Relaxed structures from a DFT study of these cases:
- the reaction pyridine → C5H4N* + H* (by C-H scission) on bare Ru(0001)
- pyridine adsorbed on bare Ru(0001)

They can include metastable forms and reference structures, such as a clean host or a free molecule. Learned potentials proposed many of the starting structures, and made any amorphous part.

A slab (C5H5NRu64), relaxed in r2SCAN+rVV10 with the first 32 atoms held:
75
Lattice="10.788 0 0 -5.394 9.3427 0 0 0 25" pbc="T T F"
Ru 0 1.557 6
Ru 2.697 1.557 6
Ru 5.394 1.557 6
Ru 8.091 1.557 6
Ru -1.348 3.893 6
Ru 1.348 3.893 6
Ru 4.045 3.893 6
Ru 6.743 3.893 6
Ru -2.697 6.228 6
Ru 0 6.228 6
Ru 2.697 6.228 6
Ru 5.394 6.228 6
Ru -4.045 8.564 6
Ru -1.348 8.564 6
Ru 1.348 8.564 6
Ru 4.045 8.564 6
Ru 1.348 0.779 8.126
Ru 4.045 0.779 8.126
Ru 6.743 0.779 8.126
Ru 9.44 0.779 8.126
Ru 0 3.114 8.126
Ru 2.697 3.114 8.126
Ru 5.394 3.114 8.126
Ru 8.091 3.114 8.126
Ru -1.348 5.45 8.126
Ru 1.348 5.45 8.126
Ru 4.045 5.45 8.126
Ru 6.743 5.45 8.126
Ru -2.697 7.786 8.126
Ru 0 7.786 8.126
Ru 2.697 7.786 8.126
Ru 5.394 7.786 8.126
Ru -0.009 1.561 10.245
Ru 2.701 1.561 10.244
Ru 1.347 3.893 10.242
Ru -2.705 6.23 10.25
Ru -0.006 6.233 10.243
Ru 2.698 6.232 10.242
Ru 5.397 6.23 10.249
Ru -4.047 8.569 10.235
Ru 5.394 1.56 10.265
Ru 8.087 1.56 10.266
Ru -1.345 3.898 10.261
Ru 4.038 3.898 10.261
Ru 6.74 3.894 10.261
Ru -1.352 8.568 10.256
Ru 1.346 8.562 10.261
Ru 4.044 8.569 10.256
Ru 1.344 0.823 12.317
Ru 4.078 0.801 12.312
Ru 6.739 0.77 12.303
Ru 9.398 0.8 12.312
Ru 2.702 3.149 12.292
Ru 5.385 3.125 12.3
Ru 8.095 3.126 12.301
Ru -0.012 3.151 12.293
Ru -1.324 5.43 12.292
Ru 4.016 5.431 12.292
Ru 6.738 5.41 12.32
Ru 1.345 5.453 12.301
Ru 0.033 7.775 12.294
Ru 2.657 7.774 12.294
Ru -2.664 7.767 12.362
Ru 5.353 7.77 12.358
N 1.346 0.577 14.383
C -4.035 7.055 14.423
C -5.226 9.195 14.373
C -2.865 9.206 14.373
C -2.799 7.782 14.509
C 5.508 7.771 14.505
H 10.067 0.44 14.624
H 3.414 0.459 14.622
H 6.757 5.999 14.704
H -1.919 7.319 14.94
H 4.635 7.3 14.94

A slab (C5H5NRu64), relaxed in r2SCAN+rVV10 with the first 32 atoms held:
75
Lattice="10.788 0 0 -5.394 9.3427 0 0 0 25" pbc="T T F"
Ru 0 1.557 6
Ru 2.697 1.557 6
Ru 5.394 1.557 6
Ru 8.091 1.557 6
Ru -1.348 3.893 6
Ru 1.348 3.893 6
Ru 4.045 3.893 6
Ru 6.743 3.893 6
Ru -2.697 6.228 6
Ru 0 6.228 6
Ru 2.697 6.228 6
Ru 5.394 6.228 6
Ru -4.045 8.564 6
Ru -1.348 8.564 6
Ru 1.348 8.564 6
Ru 4.045 8.564 6
Ru 1.348 0.779 8.126
Ru 4.045 0.779 8.126
Ru 6.743 0.779 8.126
Ru 9.44 0.779 8.126
Ru 0 3.114 8.126
Ru 2.697 3.114 8.126
Ru 5.394 3.114 8.126
Ru 8.091 3.114 8.126
Ru -1.348 5.45 8.126
Ru 1.348 5.45 8.126
Ru 4.045 5.45 8.126
Ru 6.743 5.45 8.126
Ru -2.697 7.786 8.126
Ru 0 7.786 8.126
Ru 2.697 7.786 8.126
Ru 5.394 7.786 8.126
Ru 2.689 1.564 10.245
Ru 5.39 1.556 10.235
Ru 6.744 3.89 10.249
Ru 5.391 6.226 10.242
Ru -4.046 8.566 10.242
Ru -1.35 8.559 10.244
Ru 4.039 8.567 10.243
Ru -0.003 1.552 10.261
Ru 8.086 1.564 10.25
Ru -1.351 3.895 10.261
Ru 1.344 3.895 10.266
Ru 4.041 3.892 10.256
Ru -2.705 6.233 10.261
Ru -0.003 6.227 10.265
Ru 2.698 6.232 10.261
Ru 1.343 8.566 10.256
Ru 1.311 0.771 12.293
Ru 4.005 0.76 12.317
Ru 9.469 0.769 12.292
Ru -0.008 3.104 12.301
Ru 2.658 3.139 12.312
Ru 8.124 3.138 12.321
Ru -1.363 5.453 12.3
Ru 1.355 5.458 12.304
Ru 4.035 5.491 12.294
Ru 6.745 5.485 12.292
Ru -0.002 7.747 12.311
Ru -2.724 7.763 12.292
Ru 2.723 7.762 12.294
Ru 5.389 7.788 12.301
Ru 6.775 0.76 12.362
Ru 5.387 3.158 12.359
C 5.429 0.215 14.374
N 4.218 0.882 14.383
C 4.256 2.264 14.373
C 6.704 2.306 14.423
C 6.694 0.871 14.509
C 5.461 3.024 14.505
H 3.301 2.738 14.625
H -0.038 8.494 14.622
H 7.62 2.831 14.704
H 7.536 0.342 14.939
H 5.431 4.017 14.939

A slab (C5H5NRu64), relaxed in r2SCAN+rVV10 with the first 32 atoms held:
75
Lattice="10.788 0 0 -5.394 9.3427 0 0 0 25" pbc="T T F"
Ru 0 1.557 6
Ru 2.697 1.557 6
Ru 5.394 1.557 6
Ru 8.091 1.557 6
Ru -1.348 3.893 6
Ru 1.348 3.893 6
Ru 4.045 3.893 6
Ru 6.743 3.893 6
Ru -2.697 6.228 6
Ru 0 6.228 6
Ru 2.697 6.228 6
Ru 5.394 6.228 6
Ru -4.045 8.564 6
Ru -1.348 8.564 6
Ru 1.348 8.564 6
Ru 4.045 8.564 6
Ru 1.348 0.779 8.126
Ru 4.045 0.779 8.126
Ru 6.743 0.779 8.126
Ru 9.44 0.779 8.126
Ru 0 3.114 8.126
Ru 2.697 3.114 8.126
Ru 5.394 3.114 8.126
Ru 8.091 3.114 8.126
Ru -1.348 5.45 8.126
Ru 1.348 5.45 8.126
Ru 4.045 5.45 8.126
Ru 6.743 5.45 8.126
Ru -2.697 7.786 8.126
Ru 0 7.786 8.126
Ru 2.697 7.786 8.126
Ru 5.394 7.786 8.126
Ru 1.348 3.895 10.248
Ru 6.74 3.896 10.246
Ru -1.351 8.566 10.248
Ru 4.044 8.564 10.246
Ru -0.004 1.558 10.253
Ru 2.694 1.559 10.256
Ru 5.391 1.559 10.255
Ru 8.09 1.559 10.252
Ru -1.351 3.892 10.253
Ru 4.042 3.899 10.254
Ru -2.7 6.228 10.257
Ru -0.001 6.228 10.258
Ru 2.696 6.227 10.254
Ru 5.389 6.227 10.255
Ru -4.049 8.566 10.256
Ru 1.346 8.565 10.255
Ru 1.342 0.783 12.306
Ru 4.042 0.781 12.302
Ru 6.742 0.783 12.305
Ru 9.433 0.777 12.305
Ru 0.002 3.118 12.305
Ru 2.677 3.092 12.295
Ru 5.404 3.091 12.29
Ru 8.082 3.115 12.305
Ru -1.352 5.447 12.306
Ru 1.318 5.45 12.298
Ru 6.764 5.458 12.297
Ru -2.704 7.787 12.302
Ru -0.002 7.788 12.303
Ru 2.674 7.81 12.291
Ru 5.411 7.806 12.295
Ru 4.041 5.452 12.387
N 4.044 5.45 14.547
H 4.819 3.532 14.665
H 3.27 7.368 14.669
C 4.486 4.388 15.247
C 3.614 6.515 15.249
C 4.514 4.354 16.629
C 3.609 6.556 16.631
H 4.883 3.465 17.123
H 3.249 7.447 17.128
C 4.068 5.457 17.343
H 4.078 5.46 18.425

A slab (C5H5NRu64), relaxed in r2SCAN+rVV10 with the first 32 atoms held:
75
Lattice="10.788 0 0 -5.394 9.3427 0 0 0 25" pbc="T T F"
Ru 0 1.557 6
Ru 2.697 1.557 6
Ru 5.394 1.557 6
Ru 8.091 1.557 6
Ru -1.348 3.893 6
Ru 1.348 3.893 6
Ru 4.045 3.893 6
Ru 6.743 3.893 6
Ru -2.697 6.228 6
Ru 0 6.228 6
Ru 2.697 6.228 6
Ru 5.394 6.228 6
Ru -4.045 8.564 6
Ru -1.348 8.564 6
Ru 1.348 8.564 6
Ru 4.045 8.564 6
Ru 1.348 0.779 8.126
Ru 4.045 0.779 8.126
Ru 6.743 0.779 8.126
Ru 9.44 0.779 8.126
Ru 0 3.114 8.126
Ru 2.697 3.114 8.126
Ru 5.394 3.114 8.126
Ru 8.091 3.114 8.126
Ru -1.348 5.45 8.126
Ru 1.348 5.45 8.126
Ru 4.045 5.45 8.126
Ru 6.743 5.45 8.126
Ru -2.697 7.786 8.126
Ru 0 7.786 8.126
Ru 2.697 7.786 8.126
Ru 5.394 7.786 8.126
Ru 0.004 1.558 10.249
Ru 2.689 1.559 10.25
Ru 5.388 1.561 10.243
Ru 8.092 1.561 10.242
Ru 1.348 3.897 10.235
Ru -0.009 6.233 10.245
Ru 2.701 6.233 10.244
Ru 1.347 8.564 10.242
Ru -1.35 3.898 10.256
Ru 4.042 3.897 10.256
Ru 6.74 3.891 10.261
Ru -2.701 6.231 10.266
Ru 5.394 6.232 10.265
Ru -4.048 8.566 10.261
Ru -1.345 8.569 10.261
Ru 4.038 8.57 10.261
Ru 1.344 0.738 12.32
Ru 4.069 0.758 12.292
Ru 6.739 0.781 12.301
Ru 9.411 0.76 12.293
Ru 5.428 3.104 12.294
Ru 8.051 3.103 12.295
Ru 6.739 5.44 12.303
Ru -1.39 5.471 12.311
Ru 1.344 5.495 12.317
Ru 4.078 5.472 12.312
Ru -2.692 7.798 12.3
Ru -0.012 7.822 12.293
Ru 2.703 7.821 12.292
Ru 5.384 7.797 12.3
Ru -0.041 3.1 12.358
Ru 2.73 3.096 12.364
C 1.367 2.384 14.424
C 0.173 4.523 14.375
C 2.534 4.537 14.372
N 1.349 5.249 14.383
C 0.121 3.098 14.504
C 2.602 3.114 14.51
H -0.717 5.109 14.626
H 3.418 5.134 14.619
H 1.373 1.328 14.706
H -0.751 2.626 14.94
H 3.483 2.652 14.941

A slab (C5H5NRu64), relaxed in r2SCAN+rVV10 with the first 32 atoms held:
75
Lattice="10.788 0 0 -5.394 9.3427 0 0 0 25" pbc="T T F"
Ru 0 1.557 6
Ru 2.697 1.557 6
Ru 5.394 1.557 6
Ru 8.091 1.557 6
Ru -1.348 3.893 6
Ru 1.348 3.893 6
Ru 4.045 3.893 6
Ru 6.743 3.893 6
Ru -2.697 6.228 6
Ru 0 6.228 6
Ru 2.697 6.228 6
Ru 5.394 6.228 6
Ru -4.045 8.564 6
Ru -1.348 8.564 6
Ru 1.348 8.564 6
Ru 4.045 8.564 6
Ru 1.348 0.779 8.126
Ru 4.045 0.779 8.126
Ru 6.743 0.779 8.126
Ru 9.44 0.779 8.126
Ru 0 3.114 8.126
Ru 2.697 3.114 8.126
Ru 5.394 3.114 8.126
Ru 8.091 3.114 8.126
Ru -1.348 5.45 8.126
Ru 1.348 5.45 8.126
Ru 4.045 5.45 8.126
Ru 6.743 5.45 8.126
Ru -2.697 7.786 8.126
Ru 0 7.786 8.126
Ru 2.697 7.786 8.126
Ru 5.394 7.786 8.126
Ru 2.702 1.555 10.228
Ru 5.388 1.555 10.249
Ru 4.06 3.895 10.24
Ru 2.697 6.225 10.243
Ru -4.04 8.55 10.24
Ru -1.349 8.57 10.248
Ru 1.346 8.566 10.245
Ru 4.048 8.566 10.243
Ru -0.006 1.569 10.257
Ru 8.097 1.554 10.261
Ru -1.347 3.892 10.251
Ru 1.335 3.892 10.256
Ru 6.753 3.892 10.267
Ru -2.691 6.22 10.267
Ru 0.005 6.225 10.262
Ru 5.39 6.231 10.255
Ru 1.323 0.719 12.328
Ru 6.752 0.772 12.298
Ru 9.392 0.76 12.294
Ru 5.429 3.141 12.297
Ru 8.102 3.103 12.301
Ru 2.737 3.166 12.33
Ru -1.334 5.447 12.302
Ru 1.341 5.5 12.294
Ru 4.064 5.487 12.288
Ru 6.733 5.456 12.303
Ru -2.703 7.742 12.297
Ru 0.011 7.781 12.298
Ru 2.692 7.788 12.3
Ru 5.372 7.752 12.288
Ru 4.043 0.78 12.353
Ru -0.012 3.12 12.415
N 1.019 2.526 14.237
C 1.042 1.139 14.42
C 2.227 3.206 14.421
C 2.26 0.404 14.481
C 3.543 1.078 14.469
C 3.477 2.527 14.48
H 0.111 0.706 14.773
H 4.339 3.084 14.838
H 2.13 4.229 14.772
H -3.179 8.721 14.838
H 4.366 0.607 14.998

A slab (C5H5NRu64), relaxed in r2SCAN+rVV10 with the first 32 atoms held:
75
Lattice="10.788 0 0 -5.394 9.3427 0 0 0 25" pbc="T T F"
Ru 0 1.557 6
Ru 2.697 1.557 6
Ru 5.394 1.557 6
Ru 8.091 1.557 6
Ru -1.348 3.893 6
Ru 1.348 3.893 6
Ru 4.045 3.893 6
Ru 6.743 3.893 6
Ru -2.697 6.228 6
Ru 0 6.228 6
Ru 2.697 6.228 6
Ru 5.394 6.228 6
Ru -4.045 8.564 6
Ru -1.348 8.564 6
Ru 1.348 8.564 6
Ru 4.045 8.564 6
Ru 1.348 0.779 8.126
Ru 4.045 0.779 8.126
Ru 6.743 0.779 8.126
Ru 9.44 0.779 8.126
Ru 0 3.114 8.126
Ru 2.697 3.114 8.126
Ru 5.394 3.114 8.126
Ru 8.091 3.114 8.126
Ru -1.348 5.45 8.126
Ru 1.348 5.45 8.126
Ru 4.045 5.45 8.126
Ru 6.743 5.45 8.126
Ru -2.697 7.786 8.126
Ru 0 7.786 8.126
Ru 2.697 7.786 8.126
Ru 5.394 7.786 8.126
Ru 1.347 3.892 10.246
Ru 6.74 3.895 10.248
Ru -1.351 8.567 10.247
Ru 4.044 8.567 10.248
Ru -0.001 1.556 10.256
Ru 2.693 1.555 10.255
Ru 5.391 1.556 10.257
Ru 8.09 1.556 10.258
Ru -1.35 3.894 10.256
Ru 4.043 3.894 10.256
Ru -2.699 6.23 10.255
Ru -0.001 6.23 10.252
Ru 2.693 6.23 10.251
Ru 5.391 6.23 10.254
Ru -4.047 8.57 10.254
Ru 1.346 8.564 10.253
Ru 4.067 0.782 12.299
Ru 6.739 0.777 12.306
Ru 9.409 0.782 12.299
Ru -0.027 3.138 12.292
Ru 2.717 3.137 12.292
Ru 5.388 3.116 12.302
Ru 8.09 3.115 12.303
Ru 1.345 5.447 12.304
Ru -1.349 5.455 12.305
Ru 4.039 5.455 12.305
Ru 6.738 5.453 12.301
Ru -2.684 7.764 12.291
Ru -0.009 7.788 12.306
Ru 2.699 7.788 12.305
Ru 5.374 7.762 12.292
Ru 1.345 0.781 12.386
N 1.338 0.787 14.545
H 1.141 2.846 14.65
H -3.857 8.074 14.669
C 1.221 1.935 15.24
C -3.943 8.989 15.251
C 1.21 1.981 16.622
C -3.944 8.956 16.634
H 1.112 2.94 17.113
H -3.85 8.001 17.134
C 1.327 0.8 17.341
H 1.323 0.805 18.423

A slab (C5H5NRu64), relaxed in r2SCAN+rVV10 with the first 32 atoms held:
75
Lattice="10.788 0 0 -5.394 9.3427 0 0 0 25" pbc="T T F"
Ru 0 1.557 6
Ru 2.697 1.557 6
Ru 5.394 1.557 6
Ru 8.091 1.557 6
Ru -1.348 3.893 6
Ru 1.348 3.893 6
Ru 4.045 3.893 6
Ru 6.743 3.893 6
Ru -2.697 6.228 6
Ru 0 6.228 6
Ru 2.697 6.228 6
Ru 5.394 6.228 6
Ru -4.045 8.564 6
Ru -1.348 8.564 6
Ru 1.348 8.564 6
Ru 4.045 8.564 6
Ru 1.348 0.779 8.126
Ru 4.045 0.779 8.126
Ru 6.743 0.779 8.126
Ru 9.44 0.779 8.126
Ru 0 3.114 8.126
Ru 2.697 3.114 8.126
Ru 5.394 3.114 8.126
Ru 8.091 3.114 8.126
Ru -1.348 5.45 8.126
Ru 1.348 5.45 8.126
Ru 4.045 5.45 8.126
Ru 6.743 5.45 8.126
Ru -2.697 7.786 8.126
Ru 0 7.786 8.126
Ru 2.697 7.786 8.126
Ru 5.394 7.786 8.126
Ru 0 1.565 10.244
Ru 2.701 1.559 10.247
Ru -1.346 3.896 10.248
Ru 1.347 3.894 10.227
Ru -1.354 8.565 10.241
Ru 4.043 8.568 10.246
Ru 5.388 1.555 10.254
Ru 8.089 1.555 10.263
Ru 4.047 3.898 10.252
Ru 6.732 3.893 10.253
Ru -2.703 6.229 10.25
Ru -0.002 6.227 10.255
Ru 2.69 6.233 10.264
Ru 5.386 6.228 10.254
Ru -4.041 8.566 10.257
Ru 1.347 8.563 10.256
Ru 1.365 0.765 12.343
Ru 4.051 0.775 12.297
Ru 6.715 0.784 12.3
Ru 9.411 0.8 12.335
Ru 2.716 3.13 12.288
Ru 5.378 3.111 12.302
Ru 8.045 3.136 12.288
Ru 1.335 5.425 12.322
Ru 4.041 5.445 12.304
Ru -1.369 5.457 12.3
Ru 6.734 5.458 12.3
Ru 5.39 7.737 12.289
Ru -2.687 7.764 12.296
Ru -0.024 7.795 12.327
Ru 2.701 7.788 12.325
Ru -0.027 3.122 12.362
H 1.342 6.999 13.378
C -0.392 2.007 14.074
N 0.513 0.977 14.209
H 8.788 3.052 15.057
C -1.267 2.257 15.154
C 0.62 0.263 15.344
H -4.027 8.821 15.345
C 9.623 1.524 16.322
C -0.196 0.525 16.426
H 8.954 1.725 17.15
H 5.307 9.281 17.328
